Relaxed structures from a DFT study of V on Si's site at the 30° Shockley partial in Si (Fd-3m)

They can include metastable forms and reference structures, such as a clean host or a free molecule. Learned potentials proposed many of the starting structures, and made any amorphous part.

The defect in the perfect supercell (Si575V, net moment 3 μB), relaxed in r2SCAN:
576
Lattice="20.0042 -18.8602 0 20.0042 18.8602 0 0 0 15.3993" pbc="T T T"
Si 20.004 -16.504 0
Si 22.226 -15.717 0
Si 15.558 -13.363 0
Si 22.226 -13.359 0.001
Si 17.781 -12.575 0
Si 24.449 -12.572 0.001
Si 11.114 -10.218 0
Si 17.781 -10.217 0
Si 24.447 -10.214 0.001
Si 13.336 -9.431 0
Si 20.004 -9.43 0
Si 26.667 -9.42 0.01
Si 13.336 -7.073 0
Si 20.006 -7.072 0
Si 8.891 -6.287 0
Si 15.559 -6.286 0
Si 22.229 -6.286 0
Si 8.891 -3.929 0
Si 15.559 -3.928 0
Si 22.228 -3.929 0
Si 28.894 -3.942 -0.001
Si 35.564 -3.942 0.002
Si 4.446 -3.142 0
Si 11.114 -3.142 0
Si 17.782 -3.142 0
Si 24.451 -3.144 -0.001
Si 4.446 -0.785 0
Si 11.114 -0.784 0
Si 17.782 -0.785 0
Si 24.45 -0.787 0
Si 37.785 -0.789 0
Si -0.001 -0.001 0
Si 6.669 0.002 0
Si 13.336 0.003 0
Si 20.005 0.001 0
Si 26.674 -0.002 0
Si 33.34 -0.013 -0.001
Si 33.34 2.348 -0.001
Si 6.67 2.361 0.001
Si 13.336 2.362 0.001
Si 20.005 2.359 0
Si 26.673 2.355 0
Si 8.893 3.149 0.001
Si 22.227 3.144 0
Si 28.896 3.138 -0.001
Si 35.562 3.139 0
Si 8.894 5.509 0.003
Si 22.227 5.502 0
Si 28.896 5.497 -0.001
Si 17.782 6.292 -0.001
Si 24.45 6.287 0
Si 31.118 6.284 0
Si 24.449 8.645 0
Si 11.113 8.669 0.002
Si 20.003 9.434 -0.001
Si 26.673 9.43 0
Si 20.001 11.791 -0.001
Si 26.672 11.788 0
Si 22.225 12.574 0
Si 22.227 14.932 0
Si 17.779 15.714 0
Si 13.374 9.448 0.071
Si 18.892 -15.717 1.925
Si 18.892 -13.36 1.925
Si 25.562 -13.357 1.925
Si 14.447 -12.575 1.925
Si 21.115 -12.573 1.925
Si 14.448 -10.217 1.925
Si 21.115 -10.215 1.925
Si 27.788 -10.212 1.925
Si 10.003 -9.431 1.925
Si 16.67 -9.43 1.925
Si 23.337 -9.428 1.926
Si 30.006 -9.406 1.926
Si 10.002 -7.073 1.925
Si 16.671 -7.072 1.925
Si 23.344 -7.071 1.923
Si 30.011 -7.053 1.918
Si 12.225 -6.286 1.925
Si 18.894 -6.286 1.925
Si 25.57 -6.287 1.919
Si 32.243 -6.302 1.883
Si 5.557 -3.929 1.925
Si 12.225 -3.928 1.925
Si 18.893 -3.929 1.925
Si 25.563 -3.93 1.924
Si 32.231 -3.943 1.926
Si 7.779 -3.143 1.925
Si 14.447 -3.142 1.925
Si 21.116 -3.143 1.925
Si 27.786 -3.147 1.922
Si 34.45 -3.148 1.922
Si 1.111 -0.786 1.925
Si 7.78 -0.785 1.925
Si 14.447 -0.783 1.925
Si 21.116 -0.785 1.925
Si 27.784 -0.789 1.924
Si 34.452 -0.791 1.926
Si 3.334 0 1.925
Si 10.002 0.001 1.925
Si 16.67 0.003 1.924
Si 23.339 0 1.925
Si 30.008 -0.008 1.923
Si 36.674 -0.002 1.925
Si 3.334 2.358 1.925
Si 10.002 2.359 1.926
Si 16.67 2.361 1.924
Si 23.339 2.357 1.925
Si 30.008 2.351 1.923
Si 36.674 2.355 1.925
Si 5.557 3.145 1.925
Si 12.222 3.149 1.924
Si 18.893 3.146 1.925
Si 25.562 3.143 1.924
Si 32.23 3.138 1.924
Si 12.221 5.509 1.924
Si 18.893 5.503 1.924
Si 25.561 5.5 1.925
Si 32.229 5.497 1.924
Si 7.78 6.291 1.926
Si 14.45 6.272 1.93
Si 21.116 6.289 1.925
Si 27.785 6.285 1.924
Si 21.114 8.646 1.924
Si 27.784 8.643 1.924
Si 16.68 9.44 1.926
Si 23.338 9.431 1.925
Si 16.655 11.797 1.913
Si 23.337 11.789 1.925
Si 18.884 12.573 1.922
Si 25.56 12.573 1.925
Si 18.892 14.93 1.924
Si 21.115 15.716 1.925
Si 14.471 8.624 1.966
Si 20.004 -16.503 3.85
Si 22.227 -15.716 3.85
Si 15.559 -13.36 3.85
Si 22.227 -13.358 3.85
Si 17.781 -12.573 3.85
Si 24.45 -12.571 3.85
Si 11.114 -10.218 3.849
Si 24.452 -10.214 3.85
Si 13.336 -9.431 3.85
Si 26.674 -9.426 3.85
Si 13.336 -7.073 3.85
Si 20.006 -7.071 3.85
Si 26.676 -7.069 3.848
Si 8.89 -6.287 3.85
Si 15.559 -6.286 3.85
Si 22.23 -6.286 3.849
Si 28.898 -6.283 3.847
Si 8.891 -3.929 3.85
Si 15.559 -3.928 3.85
Si 22.228 -3.929 3.85
Si 28.895 -3.927 3.85
Si 35.562 -3.929 3.848
Si 4.445 -3.143 3.85
Si 11.113 -3.143 3.85
Si 17.782 -3.142 3.849
Si 24.451 -3.144 3.849
Si 31.12 -3.148 3.847
Si 4.445 -0.786 3.85
Si 17.782 -0.785 3.849
Si 24.451 -0.786 3.849
Si 31.119 -0.79 3.849
Si 37.786 -0.787 3.85
Si 0 0 3.85
Si 6.668 0.001 3.85
Si 13.335 0.003 3.85
Si 20.005 0.001 3.85
Si 26.674 -0.001 3.849
Si 33.341 -0.002 3.849
Si 13.335 2.362 3.85
Si 20.004 2.359 3.85
Si 26.673 2.356 3.849
Si 33.341 2.355 3.85
Si 22.227 3.144 3.85
Si 28.896 3.14 3.849
Si 35.563 3.142 3.85
Si 22.227 5.502 3.85
Si 28.896 5.498 3.849
Si 24.45 6.287 3.85
Si 31.118 6.284 3.849
Si 11.111 8.649 3.848
Si 24.45 8.644 3.849
Si 26.673 9.429 3.85
Si 13.332 11.798 3.835
Si 19.999 11.79 3.848
Si 26.672 11.787 3.85
Si 15.556 12.574 3.847
Si 22.224 12.574 3.849
Si 22.226 14.931 3.85
Si 17.78 15.716 3.849
Si 17.782 -10.216 3.85
Si 20.004 -9.429 3.85
Si 11.113 -0.785 3.85
Si 6.668 2.358 3.85
Si 8.89 3.145 3.85
Si 15.56 3.14 3.852
Si 8.89 5.503 3.851
Si 15.563 5.496 3.857
Si 11.111 6.292 3.85
Si 17.783 6.289 3.85
Si 17.784 8.646 3.852
Si 13.33 9.441 3.858
Si 20.006 9.433 3.85
Si 18.893 -15.717 5.775
Si 18.893 -13.359 5.775
Si 25.561 -13.358 5.775
Si 14.447 -12.574 5.775
Si 21.116 -12.572 5.775
Si 14.448 -10.216 5.775
Si 21.117 -10.215 5.775
Si 27.784 -10.213 5.775
Si 10.002 -9.432 5.775
Si 16.67 -9.429 5.775
Si 23.34 -9.428 5.775
Si 30.005 -9.424 5.775
Si 10.002 -7.073 5.775
Si 16.671 -7.071 5.775
Si 23.341 -7.071 5.774
Si 30.007 -7.067 5.774
Si 12.225 -6.287 5.775
Si 18.894 -6.285 5.775
Si 25.564 -6.286 5.774
Si 32.231 -6.288 5.774
Si 5.557 -3.929 5.775
Si 12.225 -3.929 5.775
Si 18.893 -3.928 5.775
Si 25.562 -3.928 5.774
Si 32.228 -3.931 5.774
Si 7.779 -3.143 5.775
Si 14.447 -3.141 5.775
Si 21.116 -3.143 5.775
Si 27.784 -3.142 5.774
Si 34.451 -3.145 5.774
Si 1.111 -0.786 5.775
Si 7.779 -0.785 5.775
Si 14.447 -0.783 5.775
Si 21.116 -0.785 5.775
Si 27.784 -0.786 5.774
Si 34.452 -0.787 5.774
Si 3.334 0 5.775
Si 10.002 0.001 5.775
Si 16.671 -0.002 5.775
Si 23.339 0 5.775
Si 30.008 -0.003 5.774
Si 36.674 -0.001 5.775
Si 3.334 2.358 5.775
Si 10.002 2.359 5.775
Si 16.672 2.355 5.776
Si 23.339 2.357 5.775
Si 30.007 2.355 5.774
Si 36.675 2.357 5.775
Si 5.556 3.145 5.775
Si 12.224 3.147 5.775
Si 18.893 3.144 5.775
Si 25.562 3.143 5.775
Si 32.229 3.142 5.774
Si 12.223 5.505 5.775
Si 18.894 5.502 5.775
Si 25.561 5.5 5.775
Si 32.229 5.499 5.775
Si 7.779 6.29 5.775
Si 14.446 6.29 5.776
Si 21.117 6.288 5.775
Si 27.785 6.284 5.775
Si 14.45 8.647 5.775
Si 21.117 8.645 5.775
Si 27.784 8.642 5.775
Si 16.671 9.435 5.775
Si 23.339 9.431 5.775
Si 16.666 11.792 5.775
Si 23.335 11.788 5.775
Si 18.89 12.574 5.775
Si 25.559 12.573 5.775
Si 18.892 14.932 5.775
Si 21.115 15.717 5.775
Si 20.004 -16.503 7.7
Si 22.227 -15.716 7.7
Si 15.559 -13.36 7.7
Si 22.227 -13.358 7.7
Si 17.781 -12.573 7.7
Si 24.45 -12.571 7.7
Si 11.114 -10.218 7.7
Si 17.782 -10.216 7.699
Si 24.452 -10.214 7.7
Si 13.336 -9.431 7.7
Si 20.004 -9.429 7.699
Si 26.674 -9.426 7.7
Si 13.336 -7.073 7.7
Si 20.006 -7.071 7.7
Si 26.676 -7.069 7.7
Si 8.891 -6.287 7.7
Si 15.559 -6.286 7.7
Si 22.23 -6.286 7.701
Si 28.898 -6.283 7.701
Si 8.891 -3.929 7.7
Si 15.559 -3.928 7.7
Si 22.228 -3.929 7.7
Si 28.895 -3.927 7.699
Si 35.562 -3.929 7.7
Si 4.445 -3.143 7.7
Si 11.114 -3.143 7.7
Si 17.782 -3.142 7.701
Si 24.451 -3.144 7.7
Si 31.119 -3.147 7.7
Si 4.445 -0.786 7.7
Si 11.113 -0.785 7.7
Si 17.782 -0.785 7.701
Si 24.451 -0.786 7.7
Si 31.119 -0.79 7.699
Si 37.786 -0.786 7.7
Si 0 0 7.7
Si 6.668 0.001 7.7
Si 13.335 0.004 7.701
Si 20.005 0.001 7.7
Si 26.673 -0.001 7.7
Si 33.341 -0.002 7.7
Si 6.668 2.359 7.7
Si 13.335 2.362 7.701
Si 20.005 2.359 7.7
Si 26.673 2.356 7.7
Si 33.341 2.355 7.699
Si 8.89 3.145 7.7
Si 15.559 3.142 7.699
Si 22.227 3.144 7.7
Si 28.896 3.14 7.7
Si 35.563 3.142 7.7
Si 8.89 5.503 7.699
Si 15.562 5.498 7.696
Si 22.227 5.502 7.7
Si 28.896 5.498 7.7
Si 11.111 6.293 7.7
Si 17.782 6.289 7.7
Si 24.45 6.287 7.7
Si 31.118 6.284 7.7
Si 11.111 8.649 7.703
Si 17.784 8.647 7.698
Si 24.449 8.644 7.7
Si 13.33 9.442 7.692
Si 20.006 9.433 7.7
Si 26.673 9.429 7.7
Si 13.332 11.798 7.713
Si 19.999 11.79 7.702
Si 26.672 11.787 7.7
Si 15.556 12.575 7.702
Si 22.224 12.574 7.701
Si 22.226 14.931 7.7
Si 17.781 15.716 7.7
Si 18.892 -15.717 9.625
Si 18.893 -13.36 9.624
Si 25.562 -13.357 9.624
Si 14.447 -12.575 9.625
Si 21.115 -12.573 9.624
Si 14.448 -10.217 9.625
Si 21.115 -10.215 9.624
Si 27.788 -10.212 9.625
Si 10.003 -9.431 9.625
Si 16.67 -9.43 9.625
Si 23.337 -9.428 9.623
Si 30.006 -9.406 9.625
Si 10.002 -7.073 9.625
Si 16.671 -7.072 9.625
Si 23.344 -7.071 9.626
Si 30.01 -7.053 9.629
Si 12.225 -6.286 9.625
Si 18.894 -6.286 9.625
Si 25.569 -6.287 9.63
Si 5.557 -3.929 9.624
Si 12.225 -3.928 9.625
Si 18.894 -3.929 9.625
Si 25.563 -3.93 9.624
Si 32.231 -3.941 9.621
Si 7.78 -3.143 9.625
Si 14.447 -3.142 9.625
Si 21.116 -3.143 9.625
Si 27.785 -3.147 9.626
Si 34.45 -3.147 9.627
Si 1.111 -0.786 9.625
Si 7.78 -0.785 9.625
Si 14.447 -0.783 9.625
Si 21.116 -0.785 9.625
Si 27.784 -0.789 9.625
Si 34.452 -0.79 9.623
Si 3.334 0.001 9.625
Si 10.002 0.002 9.625
Si 16.67 0.003 9.626
Si 23.339 0 9.625
Si 30.008 -0.008 9.625
Si 36.674 -0.002 9.625
Si 3.334 2.358 9.625
Si 10.002 2.36 9.624
Si 16.67 2.362 9.627
Si 23.339 2.357 9.625
Si 30.008 2.352 9.626
Si 36.674 2.356 9.624
Si 5.557 3.145 9.625
Si 18.893 3.146 9.626
Si 25.562 3.143 9.625
Si 32.23 3.138 9.625
Si 12.223 3.15 9.627
Si 12.22 5.51 9.627
Si 18.893 5.503 9.626
Si 25.561 5.5 9.625
Si 32.23 5.497 9.625
Si 7.78 6.292 9.624
Si 14.448 6.275 9.623
Si 21.116 6.289 9.625
Si 27.785 6.285 9.625
Si 14.471 8.629 9.585
Si 21.114 8.646 9.626
Si 27.784 8.643 9.625
Si 16.682 9.442 9.625
Si 23.338 9.431 9.625
Si 16.654 11.798 9.636
Si 23.337 11.789 9.625
Si 18.883 12.574 9.628
Si 25.56 12.573 9.625
Si 18.892 14.931 9.625
Si 21.115 15.717 9.624
Si 32.242 -6.3 9.664
Si 20.004 -16.503 11.549
Si 22.226 -15.717 11.549
Si 15.558 -13.363 11.55
Si 22.226 -13.359 11.549
Si 17.781 -12.575 11.55
Si 24.449 -12.572 11.549
Si 11.114 -10.218 11.55
Si 17.781 -10.217 11.549
Si 24.447 -10.214 11.549
Si 13.336 -9.431 11.55
Si 20.004 -9.43 11.549
Si 26.667 -9.42 11.541
Si 13.336 -7.073 11.55
Si 20.006 -7.072 11.55
Si 8.891 -6.287 11.55
Si 15.559 -6.286 11.55
Si 22.229 -6.286 11.55
Si 8.891 -3.928 11.55
Si 15.559 -3.928 11.55
Si 22.228 -3.929 11.55
Si 28.893 -3.942 11.549
Si 35.564 -3.94 11.547
Si 31.118 -3.171 11.548
Si 4.446 -3.142 11.549
Si 11.114 -3.142 11.55
Si 17.782 -3.142 11.55
Si 24.451 -3.144 11.55
Si 4.446 -0.784 11.549
Si 11.114 -0.784 11.55
Si 17.782 -0.785 11.55
Si 24.45 -0.787 11.549
Si 37.785 -0.789 11.549
Si -0.001 -0.001 11.549
Si 6.669 0.003 11.549
Si 13.336 0.003 11.55
Si 20.005 0.001 11.55
Si 26.674 -0.002 11.549
Si 6.67 2.361 11.549
Si 13.336 2.362 11.55
Si 20.005 2.359 11.55
Si 26.673 2.355 11.549
Si 8.893 3.149 11.549
Si 22.227 3.144 11.55
Si 35.562 3.139 11.55
Si 8.894 5.509 11.548
Si 22.227 5.502 11.55
Si 24.45 6.287 11.55
Si 31.118 6.284 11.55
Si 24.45 8.645 11.55
Si 11.112 8.67 11.549
Si 13.374 9.446 11.485
Si 26.673 9.43 11.55
Si 26.672 11.788 11.55
Si 22.225 12.575 11.55
Si 22.227 14.932 11.549
Si 17.779 15.714 11.549
Si 26.691 -7.064 11.556
Si 28.925 -6.301 11.58
Si 31.119 -0.801 11.551
Si 33.34 -0.013 11.55
Si 33.34 2.349 11.55
Si 15.558 3.15 11.553
Si 28.896 3.138 11.55
Si 15.559 5.51 11.555
Si 28.896 5.497 11.55
Si 11.118 6.304 11.559
Si 17.782 6.292 11.551
Si 17.779 8.649 11.554
Si 20.003 9.434 11.551
Si 20.001 11.791 11.551
Si 15.516 12.561 11.56
Si 13.262 11.869 11.675
Si 18.892 -15.719 13.474
Si 18.892 -13.361 13.474
Si 25.553 -13.364 13.475
Si 14.447 -12.576 13.474
Si 21.115 -12.574 13.475
Si 14.447 -10.218 13.474
Si 21.115 -10.216 13.474
Si 27.737 -10.237 13.475
Si 10.002 -9.431 13.474
Si 16.67 -9.43 13.474
Si 23.337 -9.428 13.475
Si 29.927 -9.413 13.477
Si 10.002 -7.073 13.474
Si 16.67 -7.072 13.474
Si 23.342 -7.071 13.474
Si 30.149 -7.002 13.472
Si 12.225 -6.287 13.475
Si 18.893 -6.286 13.475
Si 25.566 -6.287 13.474
Si 5.557 -3.928 13.474
Si 12.225 -3.928 13.475
Si 18.893 -3.928 13.475
Si 25.564 -3.929 13.474
Si 32.231 -3.912 13.471
Si 34.453 -3.171 13.474
Si 7.78 -3.142 13.475
Si 14.447 -3.142 13.475
Si 21.116 -3.143 13.474
Si 27.788 -3.148 13.474
Si 1.111 -0.786 13.474
Si 7.78 -0.784 13.475
Si 14.447 -0.784 13.475
Si 21.116 -0.785 13.475
Si 27.783 -0.791 13.474
Si 34.45 -0.801 13.474
Si 3.333 -0.001 13.475
Si 10.002 0.003 13.475
Si 16.67 0.002 13.475
Si 23.339 0 13.474
Si 30.008 -0.013 13.474
Si 36.673 -0.007 13.474
Si 30.008 2.348 13.474
Si 3.332 2.356 13.475
Si 10.002 2.361 13.475
Si 16.671 2.36 13.475
Si 23.339 2.357 13.474
Si 36.673 2.353 13.474
Si 5.554 3.14 13.475
Si 12.225 3.146 13.475
Si 18.893 3.145 13.475
Si 25.562 3.143 13.474
Si 32.229 3.137 13.474
Si 12.225 5.505 13.475
Si 18.894 5.503 13.475
Si 25.561 5.5 13.474
Si 32.229 5.496 13.474
Si 7.775 6.271 13.475
Si 14.437 6.304 13.476
Si 21.116 6.289 13.475
Si 27.784 6.285 13.474
Si 21.115 8.646 13.475
Si 27.784 8.643 13.474
Si 14.448 8.67 13.477
Si 23.338 9.431 13.475
Si 16.669 9.454 13.475
V 12.228 10.536 13.468
Si 16.663 11.807 13.475
Si 23.337 11.789 13.475
Si 18.889 12.577 13.475
Si 25.56 12.574 13.475
Si 18.893 14.933 13.474
Si 21.115 15.717 13.474
Si 13.267 11.859 15.276
Si 26.693 -7.064 15.392
Si 28.927 -6.301 15.366
Si 31.119 -3.173 15.397
Si 31.12 -0.803 15.396
Si 15.558 3.149 15.397
Si 15.559 5.509 15.396
Si 11.118 6.303 15.392
Si 17.779 8.648 15.396
Si 15.516 12.559 15.39
